Orthorhombic TlTiOSe from first principles

This crystal was modelled from RbTiOSe (Pmm2; itself a randomly generated crystal) by replacing Rb by Tl.

We optimised the atoms and lattice with plane-wave PBEsol in GPAW, keeping the symmetry. We then ran the hybrid HSE06 (VASP), PW91+U (VASP; U = 3 eV on Ti d) and r2SCAN (VASP) on the result.

Computing times, on virtual CPUs of a shared server
Method | k-points | One run
PBEsol (GPAW) | 11×9×6 | 3.5 min on 8 CPUs
PW91+U (VASP) | 11×9×6 | not given
r2SCAN (VASP) | 11×9×6 | not given
HSE06 (VASP) | 6×5×3 | not given
One run is the wall time to compute the 4-atom cell from scratch, at fixed geometry with those k-points, plus any analysis of its bands, orbitals and charges, which differs between methods.

The cell's proportions changed by 58% as it relaxed. The density of states is a broadened average over interpolated bands, and can be 20% or more from the value at the Fermi level itself. The Fermi velocity is from interpolated bands, which at times puts it 10 to 20% too low. The spins were started parallel, and another order may lie lower. A review of the runs doubts the spin moment per atom from HSE06 (VASP), as the k-mesh, or the interpolation on it, may be too coarse.

The crystal is orthorhombic (Pmm2). Its primitive cell in extended XYZ format, in Å:
4
Lattice="3.36 0 0 0 3.374 0 0 0 7.8178" pbc="T T T"
O 1.68 0 6.721
Ti 0 0 7.515
Se 0 1.687 1.432
Tl 1.68 1.687 4.111

Property | Method and value
Formation energy (eV/atom) | PBEsol gives −1.291
Spin moment per atom (μB) | PBEsol gives 0.06, HSE06 gives 0.15, PW91+U gives 0.11, r2SCAN gives 0.11
Volume per atom (Å³) | PBEsol gives 22.16
Density of states at E_F (states/eV per atom) | PBEsol gives 0.56, PW91+U gives 0.38, r2SCAN gives 0.36
Mean Fermi velocity (10⁵ m/s) | PBEsol gives 3.1, PW91+U gives 3.8, r2SCAN gives 4.0

It has no band gap in PBEsol, and the states at the Fermi level are mainly Ti d. The machine-learned potential SevenNet-0 has no result, as it relaxes the crystal to another structure.